Relaxed structures from a DFT study of Cu at the Σ13 (431)[-111] symmetric tilt grain boundary in bcc Mo

They can include metastable forms and reference structures, such as a clean host or a free molecule. Learned potentials proposed many of the starting structures, and made any amorphous part.

A periodic cell (CuMo159), relaxed in r2SCAN with the first 24 atoms held:
160
Lattice="10.9146 0 0 -4.5478 9.2756 0 0 0 25.2111" pbc="T T T"
Mo 1.447 1.663 0.618
Mo 4.175 1.663 0.618
Mo 6.904 1.663 0.618
Mo 9.633 1.663 0.618
Mo -2.049 4.208 0.898
Mo 0.68 4.208 0.898
Mo 3.409 4.208 0.898
Mo 6.138 4.208 0.898
Mo -2.865 6.838 1.715
Mo -0.137 6.838 1.715
Mo 2.592 6.838 1.715
Mo 5.321 6.838 1.715
Mo -0.591 2.2 23.496
Mo 2.138 2.2 23.496
Mo 4.866 2.2 23.496
Mo 7.595 2.2 23.496
Mo -4.323 8.845 24.313
Mo -1.594 8.845 24.313
Mo 1.135 8.845 24.313
Mo 3.864 8.845 24.313
Mo -0.827 6.301 24.593
Mo 1.902 6.301 24.593
Mo 4.63 6.301 24.593
Mo 7.359 6.301 24.593
Mo -3.897 9.245 2.335
Mo -1.165 9.243 2.335
Mo 1.559 9.246 2.335
Mo 4.289 9.243 2.334
Mo -0.266 2.518 2.948
Mo 2.463 2.516 2.947
Mo 5.19 2.517 2.946
Mo 7.919 2.518 2.947
Mo -1.125 4.977 3.459
Mo 1.605 4.977 3.463
Mo 4.332 4.976 3.461
Mo 7.061 4.977 3.459
Mo -2.057 7.48 4.162
Mo 0.675 7.478 4.165
Mo 3.403 7.483 4.162
Mo 6.133 7.48 4.167
Mo 1.58 0.709 4.781
Mo 4.294 0.713 4.796
Mo 7.035 0.709 4.78
Mo 9.761 0.708 4.773
Mo 0.657 3.21 5.379
Mo 3.385 3.209 5.381
Mo 6.111 3.21 5.382
Mo 8.84 3.211 5.38
Mo -0.229 5.702 5.971
Mo 2.504 5.695 5.976
Mo 5.229 5.694 5.974
Mo 7.969 5.693 5.981
Mo -3.89 8.208 6.638
Mo -1.159 8.21 6.638
Mo 1.57 8.205 6.641
Mo 4.297 8.205 6.638
Mo -0.233 1.413 7.212
Mo 5.235 1.42 7.236
Mo 7.961 1.417 7.229
Mo 2.465 1.434 7.29
Mo 1.59 3.942 7.82
Mo 4.312 3.92 7.84
Mo 7.04 3.926 7.831
Mo -1.115 3.895 7.855
Mo -2.056 6.428 8.447
Mo 0.672 6.43 8.448
Mo 6.13 6.425 8.449
Mo 3.415 6.439 8.456
Mo -0.254 8.928 9.149
Mo -2.977 8.904 9.155
Mo 2.476 8.926 9.151
Mo 5.235 8.964 9.164
Cu 0.656 2.098 9.659
Mo 3.435 2.111 9.68
Mo 6.159 2.109 9.659
Mo 8.876 2.106 9.652
Mo 2.496 4.644 10.269
Mo -0.204 4.682 10.266
Mo 5.247 4.654 10.279
Mo 7.978 4.655 10.271
Mo 6.95 7.048 10.886
Mo -1.241 7.068 10.9
Mo 1.488 7.07 10.893
Mo 4.208 7.051 10.898
Mo 2.448 0.409 11.635
Mo 5.227 0.412 11.696
Mo 7.946 0.418 11.707
Mo 10.673 0.403 11.72
Mo -0.95 2.933 11.925
Mo 1.749 2.95 11.983
Mo 4.461 2.955 11.992
Mo 7.191 2.96 11.98
Mo -3.273 7.604 13.213
Mo -0.544 7.626 13.22
Mo 2.184 7.61 13.223
Mo 4.909 7.592 13.225
Mo 0.228 5.068 13.482
Mo 2.949 5.056 13.493
Mo 5.684 5.058 13.498
Mo 8.424 5.052 13.476
Mo 1.049 2.443 14.301
Mo 3.77 2.44 14.322
Mo 6.508 2.436 14.315
Mo 9.237 2.438 14.288
Mo 2.066 0.033 14.924
Mo 4.801 0.035 14.939
Mo 7.529 0.03 14.932
Mo 10.255 0.035 14.915
Mo -1.558 6.753 15.537
Mo 1.169 6.754 15.54
Mo 3.898 6.755 15.544
Mo 6.63 6.751 15.538
Mo -0.701 4.294 16.044
Mo 7.488 4.294 16.049
Mo 2.024 4.299 16.055
Mo 4.756 4.297 16.055
Mo 0.223 1.792 16.757
Mo 2.954 1.795 16.761
Mo 5.686 1.794 16.761
Mo 8.418 1.793 16.753
Mo -3.406 8.566 17.368
Mo -0.677 8.566 17.374
Mo 2.053 8.566 17.377
Mo 4.782 8.564 17.372
Mo -2.482 6.061 17.974
Mo 0.244 6.061 17.975
Mo 2.973 6.062 17.977
Mo 5.704 6.061 17.975
Mo -1.604 3.574 18.567
Mo 1.123 3.574 18.567
Mo 3.853 3.575 18.569
Mo 6.583 3.575 18.568
Mo 2.058 1.062 19.238
Mo 4.787 1.062 19.24
Mo 7.517 1.062 19.239
Mo 10.245 1.062 19.236
Mo -1.611 7.85 19.828
Mo 1.118 7.851 19.83
Mo 3.849 7.851 19.83
Mo 6.576 7.85 19.83
Mo -0.689 5.347 20.432
Mo 2.04 5.348 20.431
Mo 4.769 5.347 20.432
Mo 7.498 5.347 20.432
Mo 0.226 2.844 21.048
Mo 2.954 2.844 21.048
Mo 5.684 2.844 21.048
Mo 8.413 2.843 21.048
Mo 1.156 0.34 21.752
Mo 3.884 0.339 21.753
Mo 6.614 0.34 21.753
Mo 9.342 0.34 21.753
Mo -2.536 7.157 22.265
Mo 0.192 7.157 22.266
Mo 2.921 7.157 22.265
Mo 5.65 7.157 22.265
Mo -1.616 4.606 22.879
Mo 1.112 4.606 22.88
Mo 3.84 4.607 22.878
Mo 6.57 4.607 22.879

A slab (CuMo159), relaxed in r2SCAN with the first 24 atoms held:
160
Lattice="10.9146 0 0 -4.5478 9.2756 0 0 0 36.94" pbc="T T F"
Mo -0.585 2.224 16.757
Mo 2.144 2.224 16.757
Mo 4.873 2.224 16.757
Mo 7.601 2.224 16.757
Mo -4.319 8.871 17.565
Mo -1.59 8.871 17.565
Mo 1.139 8.871 17.565
Mo 3.868 8.871 17.565
Mo -0.819 6.332 17.856
Mo 1.911 6.332 17.856
Mo 4.639 6.332 17.856
Mo 7.368 6.332 17.856
Mo 1.452 1.682 19.084
Mo 4.18 1.682 19.084
Mo 6.909 1.682 19.084
Mo 9.638 1.682 19.084
Mo -2.052 4.222 19.363
Mo 0.677 4.222 19.363
Mo 3.405 4.222 19.363
Mo 6.134 4.222 19.363
Mo -2.862 6.845 20.187
Mo -0.134 6.845 20.187
Mo 2.595 6.845 20.187
Mo 5.324 6.845 20.187
Mo -3.422 7.447 6.495
Mo -0.693 7.447 6.495
Mo 2.035 7.447 6.495
Mo 4.764 7.447 6.495
Mo 0.179 5.028 7.017
Mo 2.908 5.028 7.017
Mo 5.637 5.028 7.017
Mo 8.365 5.028 7.017
Mo 1.141 2.526 7.618
Mo 3.87 2.526 7.618
Mo 6.598 2.526 7.618
Mo 9.327 2.526 7.618
Mo 2.033 0.051 8.11
Mo 4.762 0.051 8.11
Mo 7.49 0.051 8.11
Mo 10.219 0.051 8.11
Mo -1.567 6.813 8.769
Mo 1.161 6.812 8.769
Mo 3.89 6.813 8.769
Mo 6.619 6.813 8.769
Mo -0.68 4.31 9.372
Mo 2.049 4.31 9.372
Mo 4.777 4.31 9.372
Mo 7.506 4.31 9.372
Mo 0.263 1.811 9.998
Mo 2.992 1.811 9.998
Mo 5.72 1.811 9.998
Mo 8.449 1.811 9.998
Mo -3.395 8.609 10.602
Mo -0.666 8.609 10.602
Mo 2.062 8.609 10.602
Mo 4.791 8.609 10.602
Mo -2.492 6.096 11.256
Mo 0.236 6.096 11.256
Mo 2.965 6.096 11.256
Mo 5.694 6.096 11.256
Mo -1.598 3.587 11.849
Mo 1.131 3.587 11.849
Mo 3.859 3.587 11.849
Mo 6.588 3.587 11.849
Mo 2.063 1.083 12.498
Mo 4.792 1.083 12.498
Mo 7.52 1.083 12.498
Mo 10.249 1.083 12.498
Mo -1.614 7.886 13.09
Mo 1.115 7.886 13.09
Mo 3.844 7.886 13.09
Mo 6.572 7.886 13.09
Mo -0.674 5.379 13.701
Mo 2.054 5.379 13.701
Mo 4.783 5.379 13.701
Mo 7.511 5.379 13.701
Mo 0.237 2.873 14.312
Mo 2.965 2.873 14.312
Mo 5.694 2.873 14.311
Mo 8.422 2.873 14.312
Mo 1.164 0.369 15.007
Mo 3.893 0.369 15.008
Mo 6.621 0.368 15.008
Mo 9.349 0.369 15.008
Mo -2.529 7.182 15.521
Mo 0.2 7.182 15.521
Mo 2.928 7.182 15.522
Mo 5.657 7.182 15.521
Mo -1.609 4.631 16.148
Mo 1.12 4.632 16.149
Mo 3.849 4.631 16.149
Mo 6.577 4.632 16.148
Mo -3.887 9.255 20.79
Mo -1.163 9.257 20.798
Mo 1.568 9.255 20.793
Mo 4.297 9.257 20.799
Mo -0.261 2.534 21.413
Mo 2.466 2.532 21.416
Mo 5.194 2.532 21.416
Mo 7.923 2.533 21.415
Mo -1.115 4.99 21.931
Mo 1.614 4.992 21.931
Mo 4.341 4.993 21.933
Mo 7.07 4.99 21.933
Mo -2.044 7.496 22.628
Mo 0.687 7.495 22.629
Mo 3.412 7.493 22.626
Mo 6.144 7.494 22.626
Mo 1.585 0.729 23.244
Mo 4.321 0.726 23.24
Mo 7.044 0.728 23.239
Mo 9.775 0.722 23.23
Mo 3.384 3.232 23.848
Mo 6.109 3.233 23.848
Mo 8.842 3.227 23.848
Mo 0.657 3.232 23.852
Mo -0.218 5.705 24.44
Mo 2.51 5.704 24.45
Mo 5.237 5.705 24.442
Mo 7.965 5.705 24.44
Mo -3.874 8.208 25.092
Mo -1.147 8.208 25.086
Mo 1.582 8.205 25.09
Mo 4.315 8.217 25.089
Mo -0.223 1.446 25.695
Mo 2.51 1.442 25.682
Mo 5.224 1.448 25.696
Mo 7.959 1.443 25.678
Mo -1.135 3.961 26.325
Mo 1.608 3.955 26.34
Mo 4.327 3.951 26.343
Mo 7.058 3.96 26.33
Mo -2.009 6.432 26.947
Mo 0.705 6.435 26.944
Mo 3.444 6.433 26.944
Mo 6.165 6.435 26.946
Mo -2.945 8.924 27.574
Mo -0.229 8.94 27.561
Mo 2.502 8.932 27.563
Mo 5.227 8.928 27.568
Mo 0.669 2.144 28.107
Mo 3.387 2.166 28.211
Mo 6.161 2.161 28.164
Mo 8.864 2.162 28.166
Mo -0.21 4.619 28.806
Mo 2.502 4.718 28.811
Mo 5.208 4.657 28.844
Mo 7.944 4.677 28.823
Mo -1.142 7.149 29.329
Mo 7.034 7.144 29.317
Mo 1.584 7.151 29.308
Mo 4.337 7.167 29.328
Mo 2.495 0.307 29.904
Mo 5.184 0.39 29.924
Mo 7.903 0.39 29.921
Mo 10.686 0.43 29.887
Mo -1.212 2.824 30.423
Cu 1.55 2.787 30.392
Mo 4.352 2.776 30.442
Mo 7.049 2.794 30.452

A slab (CuMo160), relaxed in r2SCAN with the first 24 atoms held:
161
Lattice="10.9146 0 0 -4.5478 9.2756 0 0 0 36.94" pbc="T T F"
Mo -0.585 2.224 16.757
Mo 2.144 2.224 16.757
Mo 4.873 2.224 16.757
Mo 7.601 2.224 16.757
Mo -4.319 8.871 17.565
Mo -1.59 8.871 17.565
Mo 1.139 8.871 17.565
Mo 3.868 8.871 17.565
Mo -0.819 6.332 17.856
Mo 1.911 6.332 17.856
Mo 4.639 6.332 17.856
Mo 7.368 6.332 17.856
Mo 1.452 1.682 19.084
Mo 4.18 1.682 19.084
Mo 6.909 1.682 19.084
Mo 9.638 1.682 19.084
Mo -2.052 4.222 19.363
Mo 0.677 4.222 19.363
Mo 3.405 4.222 19.363
Mo 6.134 4.222 19.363
Mo -2.862 6.845 20.187
Mo -0.134 6.845 20.187
Mo 2.595 6.845 20.187
Mo 5.324 6.845 20.187
Mo -3.422 7.448 6.494
Mo -0.693 7.449 6.494
Mo 2.036 7.449 6.494
Mo 4.764 7.448 6.494
Mo 0.18 5.029 7.017
Mo 2.909 5.029 7.017
Mo 5.637 5.029 7.017
Mo 8.366 5.029 7.017
Mo 1.141 2.527 7.618
Mo 3.87 2.527 7.618
Mo 6.599 2.527 7.617
Mo 9.327 2.527 7.618
Mo 2.034 0.052 8.109
Mo 4.762 0.052 8.109
Mo 7.491 0.052 8.109
Mo 10.219 0.052 8.109
Mo -1.567 6.813 8.769
Mo 1.162 6.813 8.769
Mo 3.89 6.813 8.769
Mo 6.619 6.813 8.769
Mo -0.68 4.311 9.372
Mo 2.049 4.311 9.372
Mo 4.777 4.311 9.372
Mo 7.506 4.311 9.372
Mo 0.263 1.812 9.998
Mo 2.992 1.812 9.998
Mo 5.721 1.812 9.998
Mo 8.449 1.812 9.998
Mo -3.395 8.609 10.602
Mo -0.666 8.609 10.602
Mo 2.063 8.609 10.602
Mo 4.791 8.61 10.601
Mo -2.492 6.097 11.256
Mo 0.236 6.097 11.256
Mo 2.965 6.097 11.256
Mo 5.694 6.097 11.256
Mo -1.598 3.587 11.849
Mo 1.131 3.587 11.849
Mo 3.86 3.587 11.849
Mo 6.588 3.587 11.849
Mo 2.063 1.083 12.498
Mo 4.792 1.083 12.498
Mo 7.52 1.083 12.498
Mo 10.249 1.083 12.498
Mo -1.614 7.886 13.09
Mo 1.115 7.886 13.09
Mo 3.844 7.886 13.09
Mo 6.572 7.886 13.09
Mo -0.674 5.38 13.7
Mo 2.054 5.38 13.7
Mo 4.783 5.38 13.7
Mo 7.512 5.38 13.7
Mo 0.237 2.874 14.312
Mo 2.965 2.874 14.312
Mo 5.694 2.874 14.312
Mo 8.423 2.874 14.312
Mo 1.164 0.369 15.008
Mo 3.892 0.369 15.008
Mo 6.621 0.369 15.008
Mo 9.35 0.369 15.008
Mo -2.529 7.183 15.521
Mo 0.199 7.182 15.521
Mo 2.928 7.183 15.521
Mo 5.657 7.183 15.521
Mo -1.609 4.632 16.149
Mo 1.12 4.632 16.149
Mo 3.849 4.631 16.148
Mo 6.577 4.632 16.149
Mo -3.889 9.255 20.793
Mo -1.16 9.256 20.793
Mo 1.568 9.256 20.793
Mo 4.297 9.255 20.792
Mo -0.262 2.532 21.415
Mo 2.468 2.532 21.416
Mo 5.196 2.533 21.415
Mo 7.924 2.533 21.415
Mo -1.114 4.991 21.93
Mo 1.614 4.992 21.932
Mo 4.343 4.992 21.931
Mo 7.071 4.992 21.93
Mo -2.041 7.498 22.63
Mo 0.687 7.497 22.629
Mo 3.414 7.498 22.629
Mo 6.144 7.498 22.629
Mo 1.593 0.728 23.239
Mo 4.322 0.728 23.24
Mo 7.05 0.728 23.236
Mo 9.778 0.729 23.238
Mo 0.659 3.235 23.848
Mo 3.384 3.234 23.848
Mo 8.842 3.236 23.849
Mo 6.112 3.234 23.85
Mo -0.214 5.707 24.441
Mo 2.514 5.707 24.443
Mo 5.24 5.707 24.442
Mo 7.968 5.709 24.438
Mo -3.877 8.213 25.088
Mo -1.147 8.211 25.091
Mo 1.582 8.21 25.092
Mo 4.312 8.213 25.09
Mo -0.218 1.446 25.684
Mo 2.507 1.445 25.685
Mo 5.233 1.448 25.683
Mo 7.962 1.444 25.688
Mo -1.135 3.949 26.316
Mo 1.611 3.958 26.334
Mo 4.325 3.96 26.344
Mo 7.053 3.96 26.337
Mo -2.021 6.441 26.932
Mo 0.716 6.437 26.945
Mo 3.442 6.442 26.948
Mo 6.168 6.441 26.939
Mo -2.95 8.929 27.571
Mo -0.225 8.932 27.572
Mo 2.504 8.947 27.562
Mo 5.234 8.939 27.57
Mo 0.708 2.158 28.177
Mo 3.436 2.16 28.174
Mo 6.161 2.162 28.173
Mo 8.885 2.156 28.165
Mo -0.29 4.66 28.774
Mo 5.207 4.68 28.832
Mo 7.93 4.674 28.814
Mo 2.496 4.682 28.869
Mo 1.611 7.18 29.347
Mo 4.325 7.16 29.328
Mo 7.054 7.153 29.319
Mo -1.12 7.141 29.354
Mo 2.467 0.341 29.933
Mo 5.178 0.38 29.933
Mo 7.93 0.394 29.917
Mo 10.64 0.4 29.931
Mo 7.055 2.81 30.437
Mo 1.606 2.773 30.47
Mo 4.288 2.789 30.454
Mo -1.126 2.86 30.461
Cu 0.745 5.249 30.939

A slab (CuMo159), relaxed in r2SCAN with the first 24 atoms held:
160
Lattice="10.9146 0 0 -4.5478 9.2756 0 0 0 36.94" pbc="T T F"
Mo -0.585 2.224 16.757
Mo 2.144 2.224 16.757
Mo 4.873 2.224 16.757
Mo 7.601 2.224 16.757
Mo -4.319 8.871 17.565
Mo -1.59 8.871 17.565
Mo 1.139 8.871 17.565
Mo 3.868 8.871 17.565
Mo -0.819 6.332 17.856
Mo 1.911 6.332 17.856
Mo 4.639 6.332 17.856
Mo 7.368 6.332 17.856
Mo 1.452 1.682 19.084
Mo 4.18 1.682 19.084
Mo 6.909 1.682 19.084
Mo 9.638 1.682 19.084
Mo -2.052 4.222 19.363
Mo 0.677 4.222 19.363
Mo 3.405 4.222 19.363
Mo 6.134 4.222 19.363
Mo -2.862 6.845 20.187
Mo -0.134 6.845 20.187
Mo 2.595 6.845 20.187
Mo 5.324 6.845 20.187
Mo -3.422 7.446 6.495
Mo -0.693 7.446 6.495
Mo 2.035 7.446 6.495
Mo 4.764 7.447 6.495
Mo 0.18 5.027 7.018
Mo 2.908 5.027 7.018
Mo 5.637 5.027 7.018
Mo 8.366 5.027 7.018
Mo 1.141 2.525 7.619
Mo 3.87 2.525 7.619
Mo 6.598 2.525 7.619
Mo 9.327 2.525 7.619
Mo 2.033 0.051 8.11
Mo 4.762 0.051 8.11
Mo 7.49 0.051 8.11
Mo 10.219 0.051 8.11
Mo -1.568 6.812 8.77
Mo 1.161 6.812 8.77
Mo 3.89 6.812 8.77
Mo 6.618 6.812 8.77
Mo -0.68 4.31 9.373
Mo 2.048 4.31 9.373
Mo 4.777 4.31 9.373
Mo 7.506 4.31 9.373
Mo 0.263 1.811 9.999
Mo 2.992 1.811 9.999
Mo 5.72 1.811 9.999
Mo 8.449 1.811 9.999
Mo -3.395 8.608 10.602
Mo -0.667 8.608 10.602
Mo 2.062 8.608 10.602
Mo 4.791 8.608 10.602
Mo -2.493 6.096 11.257
Mo 0.236 6.096 11.257
Mo 2.965 6.096 11.257
Mo 5.693 6.096 11.257
Mo -1.598 3.587 11.849
Mo 1.131 3.586 11.85
Mo 3.859 3.586 11.849
Mo 6.588 3.586 11.85
Mo 2.063 1.083 12.499
Mo 4.791 1.082 12.498
Mo 7.52 1.083 12.499
Mo 10.249 1.082 12.498
Mo -1.614 7.886 13.091
Mo 1.115 7.885 13.09
Mo 3.844 7.885 13.09
Mo 6.572 7.885 13.09
Mo -0.675 5.379 13.701
Mo 2.054 5.379 13.701
Mo 4.783 5.379 13.701
Mo 7.512 5.379 13.701
Mo 0.236 2.873 14.312
Mo 2.965 2.873 14.312
Mo 5.694 2.873 14.312
Mo 8.422 2.873 14.312
Mo 1.163 0.369 15.008
Mo 3.892 0.368 15.007
Mo 6.621 0.368 15.008
Mo 9.349 0.368 15.007
Mo -2.53 7.182 15.521
Mo 0.199 7.182 15.521
Mo 2.928 7.182 15.521
Mo 5.657 7.182 15.522
Mo -1.61 4.632 16.149
Mo 1.12 4.631 16.15
Mo 6.577 4.63 16.149
Mo 3.849 4.632 16.15
Mo -3.889 9.255 20.788
Mo -1.161 9.253 20.794
Mo 1.568 9.255 20.79
Mo 4.296 9.255 20.792
Mo -0.262 2.531 21.416
Mo 2.465 2.531 21.416
Mo 5.194 2.532 21.418
Mo 7.924 2.531 21.418
Mo -1.115 4.991 21.932
Mo 1.615 4.99 21.932
Mo 4.342 4.99 21.93
Mo 7.072 4.99 21.928
Mo -2.049 7.497 22.634
Mo 0.69 7.494 22.629
Mo 3.412 7.498 22.629
Mo 6.14 7.493 22.624
Mo 1.592 0.727 23.242
Mo 4.323 0.727 23.236
Mo 7.051 0.726 23.237
Mo 9.781 0.725 23.24
Mo 0.656 3.234 23.848
Mo 8.839 3.234 23.849
Mo 3.382 3.231 23.854
Mo 6.109 3.236 23.852
Mo -0.215 5.705 24.436
Mo 2.518 5.703 24.445
Mo 5.244 5.711 24.437
Mo 7.969 5.707 24.443
Mo -3.879 8.212 25.102
Mo -1.14 8.208 25.081
Mo 1.576 8.215 25.098
Mo 4.311 8.209 25.093
Mo -0.228 1.447 25.678
Mo 2.505 1.443 25.677
Mo 5.235 1.445 25.682
Mo 7.962 1.448 25.679
Mo -1.123 3.951 26.338
Mo 1.602 3.962 26.337
Mo 4.334 3.96 26.343
Mo 7.058 3.961 26.339
Mo -2.006 6.432 26.941
Mo 0.714 6.441 26.932
Mo 3.453 6.438 26.944
Mo 6.163 6.433 26.951
Mo -2.966 8.915 27.508
Mo -0.259 8.944 27.586
Mo 2.501 8.936 27.56
Mo 5.222 8.952 27.584
Mo 0.733 2.132 28.184
Mo 6.162 2.148 28.169
Mo 3.439 2.17 28.152
Mo 8.885 2.173 28.164
Mo -0.239 4.669 28.818
Mo 2.458 4.68 28.848
Mo 5.209 4.67 28.849
Mo 7.93 4.686 28.829
Mo -1.13 7.132 29.301
Mo 1.575 7.164 29.319
Mo 4.321 7.163 29.319
Mo 7.071 7.176 29.297
Mo 5.23 0.34 29.902
Cu 2.439 0.363 29.883
Mo 7.908 0.386 29.943
Mo 10.609 0.433 29.916
Mo -1.155 2.822 30.447
Mo 4.266 2.754 30.401
Mo 7.05 2.777 30.441
Mo 1.533 2.877 30.421
